Relaxed structures: amorphous Ge20Sb7S50Te23

A learned potential made each cell by melting and quenching, and DFT then relaxed it at 0 K.

A cell of the glass, with its volume free (Ge20S49Sb6Te23), relaxed in r2SCAN+rVV10:
98
Lattice="14.3309 0 0 0 14.3309 0 0 0 14.3309" pbc="T T T"
Ge 0.177 7.811 0.216
S 4.301 9.887 0.287
S 0.829 5.743 0.721
Ge 9.887 11.464 0.838
S 10.032 13.68 0.766
S 3.121 2.126 0.911
Ge 5.353 2.496 1.115
Te 12.679 2.701 1.056
Te 3.142 6.183 1.151
S 8.74 3.85 1.323
S 6.496 0.604 1.495
S 9.42 7.501 1.546
S 0.901 9.445 1.577
Ge 11.483 8.375 1.717
S 7.935 11.019 1.822
S 11.599 10.622 2.021
Sb 12.198 14.182 1.969
S 6.104 7.76 2.435
S 5.421 4.08 2.693
Te 0.672 12.684 2.942
Ge 7.601 3.923 3.191
S 12.834 7.583 3.245
Te 0.79 1.256 3.285
Te 12.014 4.236 3.335
Ge 8.113 7.524 3.393
S 2.92 6.245 3.647
Ge 6.365 0.554 3.734
S 4.192 1 4.02
Ge 8.496 11.238 3.979
Ge 4.615 7.555 4.136
S 7.865 2.107 4.524
S 8.241 5.603 4.579
S 3.981 9.628 4.76
Te 10.681 12.469 4.813
S 8.567 9.121 4.929
Te 6.514 12.62 5.025
Te 11.53 2.309 5.172
Sb 11.939 8.914 5.228
Te 0.148 12.197 5.541
Te 14.193 1.637 5.756
S 5.492 6.921 6.092
S 14.19 8.833 6.272
Te 3.586 0.708 6.363
S 0.3 5.137 6.378
Te 2.776 12.405 6.435
S 11.387 6.849 6.533
Ge 4.544 8.827 6.767
Ge 13.514 6.914 7.145
Te 9.964 12.411 7.494
Te 6.735 2.687 7.712
S 5.968 10.264 7.744
Te 9.043 1.141 7.781
S 10.72 10.009 7.783
S 2.746 8.579 8.026
Ge 1.127 4.849 8.428
S 3.318 4.898 8.51
S 0.299 2.859 9.103
Te 14.055 10.906 9.136
S 3.038 0.603 9.357
Te 10.843 2.465 9.372
S 5.94 7.007 9.369
S 11.904 9.79 9.411
S 6.24 13.449 9.61
Te 14.196 6.792 9.664
Ge 6.199 9.187 9.683
Sb 3.5 7.049 9.863
S 6.019 2.781 9.99
S 8.282 9.808 10.244
Ge 5.022 0.803 10.391
Ge 1.894 2.192 10.471
S 9.798 12.833 10.505
Te 13.563 13.148 10.616
S 4.6 9.823 11.118
Te 10.37 6.603 11.181
Ge 7.807 13.46 11.236
Sb 10.674 0.675 11.635
S 3.19 3.631 11.587
Te 12.449 4.72 11.642
Te 8.329 4.88 11.599
S 8.288 1.076 12.166
S 1.07 1.235 12.316
Ge 8.102 10.332 12.417
S 4.665 0.393 12.567
S 1.266 8.525 12.7
S 4.633 6.489 12.864
S 6.98 12.166 12.891
Ge 5.113 8.602 12.971
Ge 3.082 1.917 13.052
S 10.193 10.439 13.201
Sb 13.745 11.94 13.188
Te 10.757 3.386 13.419
S 1.862 12.073 13.357
S 5.973 3.306 13.479
S 7.275 8.615 13.514
S 12.319 7.779 14.067
Ge 2.15 10.02 14.123
Sb 7.148 5.339 14.211
S 13.545 14.165 14.24

A cell of the glass, with its volume free (Ge20S51Sb8Te23), relaxed in r2SCAN+rVV10:
102
Lattice="14.6377 0 0 0 14.6377 0 0 0 14.6377" pbc="T T T"
Ge 4.758 7.127 0.138
S 8.008 12.952 0.114
S 2.23 2.27 0.317
S 1.538 13.087 0.26
S 4.945 0.451 0.499
Ge 5.828 13.052 0.567
S 3.976 5.15 0.8
Ge 8.615 0.307 0.966
S 13.787 1.271 0.959
Sb 0.25 3.443 1.122
S 7.607 9.881 1.395
S 10.72 14.31 1.37
S 4.292 8.722 1.655
Ge 7.627 7.691 1.891
Ge 14.379 10.301 2.146
Te 11.761 1.66 2.241
S 10.95 10.05 2.233
Sb 6.85 3.032 2.376
S 9.666 6.954 2.471
S 0.991 6.744 2.597
S 5.372 12.434 2.664
Te 13.277 12.601 2.706
Te 12.684 8.457 2.756
S 7.565 0.724 2.884
Ge 2.513 8.319 2.968
S 1.737 10.39 3.143
Ge 7.085 11.102 3.19
S 9.017 3.617 3.397
S 6.502 6.513 3.443
S 0.651 3.21 3.556
Te 0.913 13.655 3.912
Sb 2.223 5.057 4.041
Ge 8.544 5.7 3.952
S 8.781 12.307 4.033
Ge 10.343 10.699 4.314
Te 3.433 0.747 4.719
S 6.052 9.915 4.741
Te 5.568 3.576 4.867
S 3.524 7.787 4.909
Te 12.299 3.969 5.468
S 9.45 9.007 5.499
Te 12.461 11.494 5.613
S 12.053 7.018 5.679
Te 11.293 1.407 5.92
S 0.262 9.01 5.905
S 8.551 5.858 6.181
S 3.506 11.387 6.166
Te 5.416 14.311 6.19
S 1.259 5.441 6.335
Ge 7.575 9.808 6.347
Ge 1.876 7.586 6.423
Te 7.162 2.019 6.552
Sb 1.834 13.151 6.751
Te 13.969 0.276 6.921
Ge 13.127 8.371 7.127
Sb 10.756 5.554 7.2
S 12.017 10.199 7.688
S 7.645 11.594 7.732
Sb 2.965 2.356 7.938
S 6.68 8.4 7.865
Ge 2.946 10.432 8.098
S 2.868 8.2 8.33
Te 10.303 2.272 8.383
S 1.072 11.523 8.526
Te 5.277 3.842 8.612
Te 8.718 0.108 8.699
Te 4.124 14.474 8.696
S 13.532 7.027 8.907
Ge 6.484 10.243 9.108
Te 13.523 0.523 9.588
S 4.456 10.964 9.731
Te 14.353 3.144 9.831
S 10.191 8.196 9.884
S 2.021 2.664 10.259
Te 3.558 5.373 10.251
S 10.622 11.908 10.432
Ge 12.336 7.977 10.556
S 8.415 2.971 10.785
Te 5.59 7.119 10.925
Ge 9.558 10.023 11.044
S 13.534 9.793 11.067
S 7.35 10.18 11.195
Te 11.558 4.54 11.701
S 6.552 14.516 11.699
S 3.156 0.007 12.011
Sb 8.79 0.819 12.049
Ge 12.005 11.121 12.018
S 1.755 11.402 11.964
Te 8.8 4.9 12.144
S 12.523 6.628 12.342
S 5.061 3.049 12.587
Te 3.832 8.26 12.649
Ge 5.011 0.876 12.932
S 10.452 9.9 13.102
S 13.051 12.759 13.075
Ge 2.993 12.775 13.212
Sb 2.975 4.077 13.412
Ge 0.321 11.693 13.655
S 4.881 11.705 13.701
S 8.408 2.041 14.238
S 7.006 6.949 14.507
S 14.482 9.754 14.593

A cell of the glass, with its volume free (Ge20S49Sb6Te23), relaxed in r2SCAN+rVV10:
98
Lattice="14.3755 0 0 0 14.3755 0 0 0 14.3755" pbc="T T T"
Ge 10.901 5.274 0.144
S 2.37 10.159 0.271
S 0.636 13.559 0.314
S 3.105 1.89 0.372
Ge 2.508 12.342 0.368
S 6.434 0.193 1.058
S 9.841 1.975 1.498
S 4.679 5.279 1.491
S 1.456 7.117 1.482
Te 9.674 12.615 1.517
Ge 4.38 0.559 1.701
Te 7.401 11.331 2.308
S 3.611 12.845 2.25
Sb 6.554 6.899 2.355
Te 10.4 4.335 2.502
Ge 3.365 6.707 2.528
S 4.718 8.467 2.852
Te 14.136 10.156 2.89
Te 11.359 7.114 3.371
Te 8.617 9.125 3.527
S 4.322 1.789 3.559
Sb 1.876 1.481 3.826
S 13.565 6.247 4.061
Te 13.252 12.5 4.073
Te 10.464 12.501 4.188
S 2.802 5.713 4.475
S 1.437 9.273 4.467
S 6.623 5.951 4.674
Te 2.077 13.148 4.843
S 12.898 1.04 5.349
S 9.403 2.222 5.32
Ge 14.341 7.859 5.336
Ge 4.651 6.227 5.633
Te 6.115 11.695 5.736
Te 7.324 14.221 5.947
S 1.754 2.543 6.03
Sb 9.598 4.814 6.03
Sb 8.147 9.388 6.393
Ge 11.221 2.054 6.514
S 4.3 8.31 6.461
S 12.867 9.039 6.526
Te 5.006 1.041 6.695
Ge 0.235 1.083 6.793
S 11.808 4.143 6.964
S 1.059 6.413 7.042
Te 10.176 11.113 7.086
S 1.268 13.534 7.113
S 4.672 4.704 7.241
S 9.88 7.323 7.178
Ge 2.72 7.823 7.93
S 10.538 0.712 8.191
S 8.387 4.317 8.173
S 1.621 9.689 8.428
Ge 13.918 8.81 8.478
Te 5.307 11.573 8.462
S 14.202 6.571 8.678
S 13.954 1.877 8.768
Ge 8.729 6.402 8.822
S 12.938 12.599 8.968
Ge 5.265 5.827 9.085
S 6.767 7.471 9.144
Ge 12.382 0.38 9.35
Te 4.724 0.541 9.442
Te 7.449 12.665 9.734
S 3.338 6.798 9.79
Te 9.222 10.56 9.753
S 12.62 9.337 10.19
Te 3.876 2.94 10.542
S 5.824 4.379 10.648
S 9.976 6.855 10.641
Ge 13.212 11.437 10.84
S 13.537 4.044 11.216
S 1.239 1.031 11.447
S 11.927 0.702 11.505
Te 4.618 9.318 11.537
S 0.977 11.437 11.467
Ge 13.654 1.986 12.043
S 1 7.897 12.283
Sb 8.292 7.049 12.419
S 12.004 11.951 12.647
S 8.582 0.76 12.656
S 10.321 3.963 12.815
Te 8.524 9.899 12.851
S 3.57 13.226 12.973
Ge 0.72 9.952 13.119
Sb 6.229 1.255 13.165
Ge 14.122 4.498 13.34
S 1.965 4.699 13.279
Te 4.804 7.181 13.298
Te 5.992 10.869 13.318
Ge 2.026 0.425 13.426
Ge 2.289 6.847 13.777
S 6.939 3.478 13.942
Ge 9.005 2.546 13.964
Te 12.596 10.021 13.98
S 13.681 2.451 14.214
S 13.004 6.122 14.298
S 9.822 7.238 14.337

A cell of the glass, with its volume free (Ge20S51Sb8Te23), relaxed in r2SCAN+rVV10:
102
Lattice="14.6007 0 0 0 14.6007 0 0 0 14.6007" pbc="T T T"
S 4.069 3.731 0.017
Te 1.122 13.128 0.138
Te 5.698 13.485 0.141
Ge 11.321 6.185 0.161
S 0.86 2.531 0.891
Te 2.755 8.572 1.181
S 9.721 14.556 1.204
Te 0.058 9.19 1.341
S 10.139 9.457 1.516
Te 13.339 13.096 1.494
S 6.359 9.47 1.729
Sb 8.237 11.021 2.056
Te 2.49 14.32 2.158
S 11.597 6.333 2.351
S 11.953 2.392 2.582
Te 6.401 14.393 2.619
Ge 1.423 3.321 2.916
S 0.736 5.437 3.006
Ge 10.012 7.778 2.951
S 8.166 6.546 3.068
S 3.599 3.005 3.187
Sb 9.839 1.248 3.29
Te 14.139 11.107 3.257
Ge 6.666 8.14 3.448
S 4.899 6.82 3.744
Te 2.769 12.112 3.804
Te 3.14 8.376 4.265
Te 5.53 12.437 4.333
S 0.459 2.062 4.486
S 10.998 14.059 4.515
Ge 12.897 2.618 4.57
S 13.973 7.922 4.768
Ge 14.431 5.757 5.03
S 10.644 8.21 5.067
S 7.216 9.624 5.096
S 12.529 4.633 5.488
Te 3.835 3.628 5.567
Te 6.534 3.556 5.707
Te 6.522 0.783 5.955
Te 11.772 0.939 6.239
Ge 8.765 8.494 6.219
S 2.442 0.049 6.817
S 7.536 6.764 6.941
Te 3.126 7.365 7.016
Te 13.522 8.54 7.042
S 8.05 12.489 7.03
Te 1.223 5.312 7.208
Te 1.39 9.574 7.578
S 9.263 3.711 7.839
S 9.762 9.464 7.975
S 0.118 12.231 8.036
S 3.856 11.568 8.16
Sb 7.971 0.035 8.262
Ge 8.876 5.831 8.425
Ge 2.223 13.058 8.374
Ge 2.215 1.323 8.636
S 10.996 6.466 8.642
Te 14.522 2.496 8.727
Ge 8.439 11.095 8.698
S 3.743 2.902 8.889
Sb 11.348 4.054 9.135
S 6.577 10.183 9.513
S 6.954 2.787 9.732
Ge 5.295 12.004 9.885
S 6.202 14.042 9.927
S 12.519 10.077 9.97
Ge 13.854 11.883 10.125
S 9.574 12.273 10.204
S 2.32 14.316 10.209
S 12.844 13.867 10.342
Sb 1.246 4.381 10.435
S 7.945 6.187 10.498
S 13.589 5.439 10.863
Te 3.273 8.336 10.911
Sb 4.901 2.512 11.105
Ge 8.084 4.033 11.187
S 4.418 4.947 11.236
Ge 10.805 10.736 11.293
S 10.286 3.674 11.358
S 0.877 11.569 11.613
Ge 10.345 7.034 11.84
S 4.406 11.899 11.881
Te 0.966 9.177 12.008
S 9.443 9.21 12.068
S 9.769 0.161 12.22
S 1.355 2.582 12.156
Ge 11.794 13.83 12.321
Sb 5.164 9.541 12.762
S 7.062 3.621 13.134
Ge 13.751 5.724 13.052
S 11.722 11.734 13.088
Ge 5.272 5.143 13.281
S 12.647 7.62 13.542
S 12.776 0.669 13.71
S 1.307 5.889 13.653
S 9.33 6.339 13.927
Ge 1.957 3.746 13.961
Te 7.837 11.842 13.983
Sb 10.494 1.575 14.105
S 5.743 7.019 14.146
S 12.578 4.346 14.325
S 3.606 10.418 14.499

A cell of the glass, with its volume free (Ge20S49Sb6Te23), relaxed in r2SCAN+rVV10:
98
Lattice="14.2694 0 0 0 14.2694 0 0 0 14.2694" pbc="T T T"
S 8.943 1.434 0.171
S 9.444 9.882 0.179
S 12.835 3.142 0.252
S 12.567 6.854 0.342
Ge 6.774 1.847 0.377
S 6.292 3.972 0.949
Ge 10.184 11.8 1.046
Te 7.415 9.342 1.337
Ge 3.183 8.235 1.627
S 0.965 8.492 1.55
Ge 2.067 4.904 1.907
S 5.789 0.848 2.139
S 2.888 2.82 2.124
Ge 9.481 0.644 2.197
S 11.686 0.727 2.266
S 11.975 11.269 2.341
S 8.639 12.817 2.306
Te 1.975 13.52 2.276
S 8.168 7.384 2.515
Ge 5.075 2.953 2.581
S 3.639 6.295 2.659
S 0.142 4.779 2.981
S 4.261 9.618 2.981
S 10.515 4.787 3.402
Ge 11.972 13.152 3.495
S 12.519 7.895 3.555
S 8.557 1.796 3.87
S 5.835 4.299 4.189
Sb 0.246 6.758 4.456
Te 3.374 12.699 4.453
Ge 8.162 8.111 4.621
S 1.373 10.033 4.59
S 13.816 13.64 4.617
Ge 11.386 6.389 4.719
Ge 10.089 3.103 4.831
S 7.81 10.301 4.886
Sb 3.348 8.659 5.134
S 10.564 13.183 5.265
Te 1.425 1.974 5.488
S 12.025 2.43 5.729
Te 4.413 0.651 5.806
S 6.38 7.388 5.832
S 9.907 7.549 5.921
Ge 12.211 0.205 6.004
S 12.961 5.67 6.106
Te 6.848 13.5 6.245
Te 5.093 3.913 6.444
S 8.808 4.114 6.372
Te 2.425 4.41 6.435
Te 13.955 10.028 6.379
Ge 6.458 9.54 6.525
S 4.41 10.376 6.592
Ge 0.561 1.167 7.851
Te 11.061 10.608 8.032
S 13.055 14.081 8.007
S 9.832 0.885 8.229
Ge 8.95 2.93 8.259
Ge 7.669 0.216 8.48
Te 1.458 7.692 8.544
S 7.382 9.688 8.523
Te 1.258 10.502 8.553
Te 11.37 7.869 8.931
S 6.91 2.311 8.965
Sb 8.108 7.365 8.978
S 0.229 2.985 9.136
S 2.009 0.099 9.181
S 9.966 4.343 9.621
Te 5.408 6.075 9.606
Te 4.849 12.821 10.312
Ge 1.756 1.958 10.409
S 3.71 2.991 10.371
Te 10.88 11.859 10.377
Te 4.374 10.103 10.569
Te 7.578 13.045 10.643
Te 2.721 7.14 10.898
S 13.147 12.537 11.075
S 11.574 1.504 11.493
S 13.278 4.724 11.564
Te 11.157 8.212 11.57
Te 8.359 8.31 11.607
Sb 9.567 2.977 11.671
S 0.586 8.151 12.101
Te 6.156 5.398 12.164
S 0.953 1.54 12.45
Ge 13.257 2.63 12.387
S 5.896 1.424 12.679
Sb 4.272 3.337 12.743
Ge 3.856 10.35 13.102
S 9.951 4.879 13.187
S 1.927 11.443 13.325
Te 13.071 11.996 13.406
Ge 12.152 5.007 13.481
S 10.87 13.102 13.665
S 4.083 8.238 13.866
S 1.699 5.284 13.999
Sb 3.335 13.382 14.036
Ge 0.465 7.163 14.05
S 5.186 11.745 14.258

A cell of the glass, with its volume free (Ge20S51Sb8Te23), relaxed in r2SCAN+rVV10:
102
Lattice="14.5213 0 0 0 14.5213 0 0 0 14.5213" pbc="T T T"
S 11.756 11.284 0.414
S 0.965 11.754 0.373
S 9.81 0.366 0.492
S 4.881 3.021 0.479
Sb 9.205 8.158 0.5
Ge 2.875 3.983 0.733
S 6.655 6.124 0.758
S 2.875 6.236 0.795
S 5.413 12.064 1.144
S 12.599 2.702 1.444
S 9.528 4.059 1.378
Ge 11.68 4.79 1.394
Ge 10.474 2.079 1.752
Ge 7.304 11.052 1.753
Sb 4.343 9.986 1.907
Te 13.794 7.784 1.96
S 4.026 0.159 2.939
Te 1.699 0.792 2.851
S 6.516 9.339 2.944
S 8.41 12.62 2.914
Te 1.667 3.501 2.966
S 10.579 9.639 3.35
Te 12.323 5.985 3.628
S 10.051 1.402 3.832
S 5.937 3.189 3.931
Sb 11.801 14.149 3.903
Te 8.244 6.349 4.145
Te 0.328 9.111 4.126
Ge 9.519 11.361 4.345
Ge 4.944 1.289 4.643
S 3.51 5.941 4.715
Ge 9.594 8.396 5.012
Ge 4.591 4.112 5.443
Te 5.808 12.351 5.387
S 14.379 12.149 5.465
S 13.086 0.88 5.564
Te 3.096 12.275 5.575
S 10.602 12.823 5.609
S 6.455 0.131 5.793
Te 11.551 3.942 5.776
S 8.335 10.13 5.78
Sb 12.909 10.106 6.049
S 3.496 2.259 6.058
Te 8.897 4.683 6.213
S 5.277 8.815 6.339
S 11.068 7.821 6.52
Ge 4.333 6.818 6.603
Ge 13.808 13.742 6.886
Te 13.333 5.741 7.139
Te 0.945 4.123 7.217
S 5.554 5.044 7.225
S 0.91 0.128 8.144
S 2.87 7.409 8.183
Te 2.697 11.429 8.173
Te 8.997 7.294 8.254
Ge 4.177 9.266 8.278
Te 14.245 9.447 8.53
S 12.415 13.091 8.496
Te 9.431 10.049 8.813
S 12.601 2.179 8.964
S 8.538 13.647 8.961
S 7.273 2.648 9.088
Sb 6.839 11.467 9.229
Te 4.833 13.99 9.378
S 10.25 4.43 9.751
S 7.14 6.329 9.795
Sb 13.672 0.183 9.905
Te 1.484 3.692 9.976
S 5.463 9.312 10.035
Te 12.433 8.141 10.142
Sb 10.538 2.043 10.264
Ge 8.083 4.4 10.301
Ge 6.199 1.362 10.581
Te 0.146 5.789 10.998
Ge 8.555 13.557 11.122
Te 2.142 7.755 11.229
Te 10.819 10.095 11.204
S 4.631 2.81 11.277
Sb 2.769 13.796 11.379
S 7.415 11.697 11.612
S 3.162 11.39 11.79
S 10.76 13.494 11.819
S 13.955 11.579 11.878
S 7.617 0.754 12.22
S 5.206 6.33 12.244
S 11.575 2.527 12.49
S 7.939 3.924 12.504
S 8.852 7.456 12.698
Ge 1.301 10.827 12.875
Ge 7.248 5.943 13.092
Ge 3.89 2.086 13.232
Ge 11.288 0.523 13.348
S 1.259 8.653 13.314
S 3.985 14.403 13.417
S 1.874 3.051 13.466
Ge 13.489 12.272 13.976
S 13.336 14.479 14.134
S 12.359 6.011 14.239
S 4.764 9.119 14.184
Ge 4.753 6.913 14.33
Te 12.02 8.866 14.313
S 8.467 10.422 14.499
